Relaxed crystal structures

CaEu4F10 (Immm), relaxed in r2SCAN:
{"group": "Immm", "cell": {"a": 4.057, "b": 5.745, "c": 20.246}, "sites": [["Ca", "2a", 0, 0, 0], ["Eu", "4i", 0, 0, 0.1982], ["Eu", "4i", 0, 0, 0.4029], ["F", "4h", 0, 0.2665, 0.5], ["F", "8l", 0, 0.2432, 0.0947], ["F", "8l", 0, 0.2476, 0.3009]]}

CaEu3Cl4F4 (P4mm), relaxed in r2SCAN:
{"group": "P4mm", "cell": {"a": 5.718, "c": 6.93}, "sites": [["Ca", "1a", 0, 0, 0.19], ["Eu", "1b", 0.5, 0.5, 0.2132], ["Eu", "2c", 0.5, 0, 0.7977], ["F", "4d", 0.2438, 0.2438, 0.0088], ["Cl", "1a", 0, 0, 0.6409], ["Cl", "1b", 0.5, 0.5, 0.6553], ["Cl", "2c", 0.5, 0, 0.3577]]}

CaEu2(PO4)2 (R-3m), relaxed in r2SCAN:
{"group": "R-3m", "cell": {"a": 5.343, "c": 19.485}, "sites": [["Ca", "3a", 0, 0, 0], ["Eu", "6c", 0, 0, 0.2036], ["P", "6c", 0, 0, 0.4033], ["O", "6c", 0, 0, 0.3252], ["O", "18h", -0.1577, 0.1577, 0.43]]}

CaEu3Si2O8 (P-3m1), relaxed in r2SCAN:
{"group": "P-3m1", "cell": {"a": 5.623, "c": 7.054}, "sites": [["Ca", "1a", 0, 0, 0], ["Eu", "1b", 0, 0, 0.5], ["Eu", "2d", "1/3", "2/3", 0.8396], ["Si", "2d", "1/3", "2/3", 0.2925], ["O", "2d", "1/3", "2/3", 0.519], ["O", "6i", 0.1782, -0.1782, 0.2023]]}

CaEu2F6 (P-62m), relaxed in r2SCAN:
{"group": "P-62m", "cell": {"a": 6.308, "c": 3.555}, "sites": [["Ca", "1b", 0, 0, 0.5], ["Eu", "2c", "1/3", "2/3", 0], ["F", "3f", 0.2457, 0, 0], ["F", "3g", 0.5941, 0, 0.5]]}

Li2CaEu2F8 (I4/mmm), relaxed in r2SCAN:
{"group": "I4/mmm", "cell": {"a": 3.776, "c": 23.054}, "sites": [["Ca", "2a", 0, 0, 0], ["Eu", "4e", 0, 0, 0.1831], ["Li", "4e", 0, 0, 0.42], ["F", "8g", 0, 0.5, 0.0596], ["F", "4e", 0, 0, 0.342], ["F", "4d", 0, 0.5, 0.25]]}

CaEu4Cl4F6 (I4/mmm), relaxed in r2SCAN:
{"group": "I4/mmm", "cell": {"a": 4.02, "c": 33.696}, "sites": [["Ca", "2a", 0, 0, 0], ["Eu", "4e", 0, 0, 0.4173], ["Eu", "4e", 0, 0, 0.2066], ["F", "8g", 0, 0.5, 0.0391], ["F", "4d", 0, 0.5, 0.25], ["Cl", "4e", 0, 0, 0.1142], ["Cl", "4e", 0, 0, 0.325]]}

CaEu4Br4F6 (I4/mmm), relaxed in r2SCAN:
{"group": "I4/mmm", "cell": {"a": 4.074, "c": 36.176}, "sites": [["Ca", "2a", 0, 0, 0], ["Eu", "4e", 0, 0, 0.4238], ["Eu", "4e", 0, 0, 0.2102], ["F", "8g", 0, 0.5, 0.0362], ["F", "4d", 0, 0.5, 0.25], ["Br", "4e", 0, 0, 0.111], ["Br", "4e", 0, 0, 0.3246]]}

CaEu2(BO3)2 (R-3m), relaxed in r2SCAN:
{"group": "R-3m", "cell": {"a": 5.269, "c": 17.623}, "sites": [["Ca", "3a", 0, 0, 0], ["Eu", "6c", 0, 0, 0.2078], ["B", "6c", 0, 0, 0.4227], ["O", "18h", -0.151, 0.151, 0.4234]]}

CaEu4Br4F6 (I4mm), relaxed in r2SCAN:
{"group": "I4mm", "cell": {"a": 4.109, "c": 35.742}, "sites": [["Eu", "2a", 0, 0, 0], ["Eu", "2a", 0, 0, 0.5806], ["Eu", "2a", 0, 0, 0.4193], ["Eu", "2a", 0, 0, 0.7865], ["Ca", "2a", 0, 0, 0.2121], ["Br", "2a", 0, 0, 0.1143], ["Br", "2a", 0, 0, 0.8841], ["Br", "2a", 0, 0, 0.6771], ["Br", "2a", 0, 0, 0.3203], ["F", "4b", 0, 0.5, 0.0399], ["F", "4b", 0, 0.5, 0.9592], ["F", "4b", 0, 0.5, 0.2465]]}

CaEu4Br4F6 (P-3m1), relaxed in r2SCAN:
{"group": "P-3m1", "cell": {"a": 4.16, "c": 23.412}, "sites": [["Ca", "1a", 0, 0, 0], ["F", "2d", "1/3", "2/3", 0.0286], ["F", "2c", 0, 0, 0.0975], ["Eu", "2d", "1/3", "2/3", 0.1336], ["Br", "2d", "1/3", "2/3", 0.7912], ["Br", "2c", 0, 0, 0.3538], ["Eu", "2d", "1/3", "2/3", 0.5708], ["F", "2d", "1/3", "2/3", 0.465]]}
